Relaxed structures: Ru3PtAl4

One point defect at a time was put into Ru3PtAl4: Ru-on-Al antisite (8-fold site); Al-on-Ru antisite (8-fold site); Al-on-Ru antisite (14-fold site). The perfect cell has 32 atoms. Its lattice was held, and the atoms relaxed.

A neutral Ru-on-Al antisite (8-fold site) in Ru3PtAl4 (R-3m), 32-atom cell, relaxed in r2SCAN:
{"group": "R3m", "cell": {"a": 8.455, "c": 20.741}, "sites": [["Al", "3a", 0, 0, 0.1225], ["Al", "3a", 0, 0, 0.3721], ["Al", "3a", 0, 0, 0.6284], ["Al", "9b", 0.0006, 0.5003, 0.3725], ["Al", "9b", 0.1668, 0.3335, 0.2112], ["Al", "9b", 0.1668, 0.3337, 0.4554], ["Al", "9b", 0.168, 0.3361, 0.961], ["Pt", "3a", 0, 0, 0.5011], ["Pt", "9b", 0.1704, 0.3408, 0.8325], ["Ru", "3a", 0, 0, 0.0009], ["Ru", "3a", 0, 0, 0.2477], ["Ru", "3a", 0, 0, 0.7536], ["Ru", "3a", 0, 0, 0.8786], ["Ru", "9b", 0.0001, 0.5, 0.7518], ["Ru", "9b", 0.168, 0.336, 0.333], ["Ru", "9b", 0.1685, 0.337, 0.5809]]}

A neutral Ru-on-Al antisite (8-fold site) in Ru3PtAl4 (R-3m), 32-atom cell, relaxed in PBEsol:
{"group": "R3m", "cell": {"a": 8.439, "c": 20.695}, "sites": [["Al", "3a", 0, 0, 0.3717], ["Al", "3a", 0, 0, 0.6278], ["Al", "3a", 0, 0, 0.8773], ["Al", "9b", 0.0001, 0.5001, 0.1222], ["Al", "9b", 0.0005, 0.5003, 0.8778], ["Al", "9b", 0.0023, 0.5011, 0.3725], ["Al", "9b", 0.167, 0.3339, 0.9607], ["Pt", "3a", 0, 0, 0.4989], ["Pt", "9b", 0.0069, 0.5035, 0.5008], ["Ru", "3a", 0, 0, 0.1214], ["Ru", "3a", 0, 0, 0.2464], ["Ru", "3a", 0, 0, 0.7522], ["Ru", "3a", 0, 0, 0.999], ["Ru", "9b", 0.0027, 0.5014, 0.0004], ["Ru", "9b", 0.0037, 0.5018, 0.7525], ["Ru", "9b", 0.1667, 0.3334, 0.5815]]}

A neutral Al-on-Ru antisite (8-fold site) in Ru3PtAl4 (R-3m), 32-atom cell, relaxed in r2SCAN:
{"group": "R-3m", "cell": {"a": 8.455, "c": 20.741}, "sites": [["Al", "3a", 0, 0, 0], ["Al", "6c", 0, 0, 0.1275], ["Al", "6c", 0, 0, 0.3725], ["Al", "18h", 0.0015, 0.5008, 0.1219], ["Al", "18h", 0.0141, 0.5071, 0.3735], ["Pt", "3b", 0, 0, 0.5], ["Pt", "9d", 0, 0.5, 0.5], ["Ru", "6c", 0, 0, 0.2476], ["Ru", "9e", 0, 0.5, 0], ["Ru", "18h", 0.0104, 0.5052, 0.7502]]}

A neutral Al-on-Ru antisite (8-fold site) in Ru3PtAl4 (R-3m), 32-atom cell, relaxed in PBEsol:
{"group": "R-3m", "cell": {"a": 8.439, "c": 20.695}, "sites": [["Al", "3a", 0, 0, 0], ["Al", "6c", 0, 0, 0.1275], ["Al", "6c", 0, 0, 0.3726], ["Al", "18h", 0.0016, 0.5008, 0.122], ["Al", "18h", 0.0141, 0.5071, 0.3736], ["Pt", "3b", 0, 0, 0.5], ["Pt", "9d", 0, 0.5, 0.5], ["Ru", "6c", 0, 0, 0.2475], ["Ru", "9e", 0, 0.5, 0], ["Ru", "18h", 0.0103, 0.5052, 0.7502]]}

A neutral Al-on-Ru antisite (14-fold site) in Ru3PtAl4 (R-3m), 32-atom cell, relaxed in r2SCAN:
{"group": "R3m", "cell": {"a": 8.455, "c": 20.741}, "sites": [["Al", "3a", 0, 0, 0.1222], ["Al", "3a", 0, 0, 0.3716], ["Al", "3a", 0, 0, 0.6191], ["Al", "3a", 0, 0, 0.742], ["Al", "3a", 0, 0, 0.8798], ["Al", "9b", 0.0007, 0.5004, 0.8791], ["Al", "9b", 0.0083, 0.5042, 0.124], ["Al", "9b", 0.1676, 0.3353, 0.9621], ["Al", "9b", 0.1741, 0.3483, 0.7045], ["Pt", "3a", 0, 0, 0.499], ["Pt", "9b", 0.0041, 0.5021, 0.4994], ["Ru", "3a", 0, 0, 0.2486], ["Ru", "3a", 0, 0, 0.9994], ["Ru", "9b", 0.0009, 0.5005, 0.7533], ["Ru", "9b", 0.1673, 0.3346, 0.5809], ["Ru", "9b", 0.1724, 0.3448, 0.3363]]}

A neutral Al-on-Ru antisite (14-fold site) in Ru3PtAl4 (R-3m), 32-atom cell, relaxed in PBEsol:
{"group": "R3m", "cell": {"a": 8.439, "c": 20.695}, "sites": [["Al", "3a", 0, 0, 0.1204], ["Al", "3a", 0, 0, 0.2584], ["Al", "3a", 0, 0, 0.3811], ["Al", "3a", 0, 0, 0.6284], ["Al", "3a", 0, 0, 0.8777], ["Al", "9b", 0.0021, 0.501, 0.3713], ["Al", "9b", 0.0152, 0.5076, 0.6288], ["Al", "9b", 0.1671, 0.3341, 0.4543], ["Al", "9b", 0.1707, 0.3414, 0.2092], ["Pt", "3a", 0, 0, 0.5012], ["Pt", "9b", 0.1685, 0.337, 0.8338], ["Ru", "3a", 0, 0, 0.0007], ["Ru", "3a", 0, 0, 0.7513], ["Ru", "9b", 0.0013, 0.5007, 0.7524], ["Ru", "9b", 0.0117, 0.5059, 0.997], ["Ru", "9b", 0.1671, 0.3342, 0.58]]}
